Relaxed point defects in Ac2O2Te (I4/mmm)

Each is one defect in a periodic cell, named by the atoms that it adds and removes. Nearby atoms may have rearranged, and its site needn't be the most stable one. Unless it was free, the lattice is the bulk crystal's, which may come from another functional.

Sr in place of one Ac atom (Ac19O20SrTe10, charge -1), relaxed in r2SCAN:
50
Lattice="6.3875 2.1292 6.8202 6.3875 -6.3875 -6.8202 -2.1292 10.6459 -6.8202" pbc="T T T"
O 4.264 2.074 -10.275
O 6.443 4.259 -10.271
Ac 4.265 0.034 -8.973
Sr 4.262 4.258 -9.021
Ac -0.003 8.511 -8.964
Te 6.397 -2.126 -6.828
Te 6.398 2.119 -6.821
Te 2.123 6.394 -6.82
Te 6.393 6.392 -6.83
Ac 4.258 -0.009 -4.674
Ac 8.517 0.003 -4.666
Ac 4.272 4.257 -4.709
Ac 8.54 4.274 -4.662
Ac -0.011 8.534 -4.655
Ac 4.263 8.516 -4.67
Ac 8.5 -4.275 -4.65
O 6.389 -4.208 -3.453
O 8.468 6.384 -3.455
O 4.245 -2.123 -3.404
O 8.527 -2.116 -3.402
O 2.129 0.002 -3.405
O 6.386 -0.01 -3.411
O 10.654 0.009 -3.412
O 4.258 2.126 -3.423
O 8.509 2.12 -3.402
O 6.382 4.242 -3.415
O 2.144 4.255 -3.422
O 0.016 6.38 -3.405
O 4.27 6.379 -3.424
O 2.146 8.507 -3.401
O 6.382 8.523 -3.4
Ac 6.387 -2.165 -2.152
Ac 2.138 2.135 -2.156
Ac 6.39 2.124 -2.154
Ac 2.144 6.385 -2.154
Ac 6.423 6.378 -2.16
Ac 2.096 10.648 -2.151
Ac 10.646 -2.119 -2.144
Te 0.01 0.001 -0.016
Te 4.265 0.007 -0.008
Te 8.521 0.001 0.007
Te 4.257 4.255 0.002
Te 8.507 4.251 0.002
Te 4.262 8.504 -0.009
Ac 6.394 6.398 2.146
Ac 10.663 -2.153 2.163
Ac 6.385 2.132 2.153
O 6.382 0.004 3.409
O 4.271 2.145 3.421
O 6.392 4.268 3.411

Sr in place of one Ac atom (Ac19O20SrTe10, charge +1), loosely relaxed in r2SCAN:
50
Lattice="6.3875 2.1292 6.8202 6.3875 -6.3875 -6.8202 -2.1292 10.6459 -6.8202" pbc="T T T"
O 4.259 2.049 -10.217
O 6.438 4.245 -10.23
O 2.657 4.783 -10.213
O 3.748 5.866 -10.233
Ac 4.253 -0.043 -8.971
Ac -0.018 8.547 -8.989
Sr 4.474 4.033 -8.727
Te 6.35 -2.158 -6.813
Te 6.449 2.116 -6.757
Te 2.165 2.174 -6.842
Te 2.14 6.401 -6.796
Te 6.367 6.378 -6.83
Ac 8.498 -4.405 -4.702
Ac 8.474 -0.058 -4.655
Ac 4.268 0.08 -4.675
Ac 8.644 4.229 -4.688
Ac 4.304 4.329 -4.651
Ac 4.208 8.517 -4.664
Ac -0.011 8.495 -4.639
O 4.249 -2.116 -3.484
O 8.518 2.122 -3.46
O 6.396 8.526 -3.463
O 8.346 -2.298 -3.415
O 10.598 -0.057 -3.418
O 2.148 0.025 -3.43
O 6.368 -0.013 -3.353
O 4.306 2.198 -3.415
O 2.155 4.274 -3.417
O 6.555 4.426 -3.398
O -0.006 6.355 -3.374
O 2.131 8.501 -3.38
O 4.301 6.413 -3.341
Ac 10.606 -2.192 -2.215
Ac 2.132 2.153 -2.166
Ac 6.425 2.194 -2.168
Ac 6.279 -2.123 -2.125
Ac 2.128 6.383 -2.12
Ac 6.407 6.499 -2.104
Ac 2.135 10.64 -2.147
Te 8.434 0.043 -0.094
Te 4.244 0.023 -0.017
Te 4.256 4.258 0.002
Te 4.289 8.5 -0.007
Ac 10.46 -1.948 1.874
Ac 6.396 2.137 2.121
Ac 6.391 6.388 2.156
O 4.231 2.109 3.332
O 6.385 0.009 3.39
O 6.374 4.252 3.401
Te 6.371 2.131 6.77
